Relaxed crystal structures

NbRhSn (F-43m), relaxed in r2SCANh:
{"group": "F-43m", "cell": {"a": 6.146}, "sites": [["Nb", "4a", 0, 0, 0], ["Rh", "4c", 0.25, 0.25, 0.25], ["Sn", "4b", 0.5, 0.5, 0.5]]}
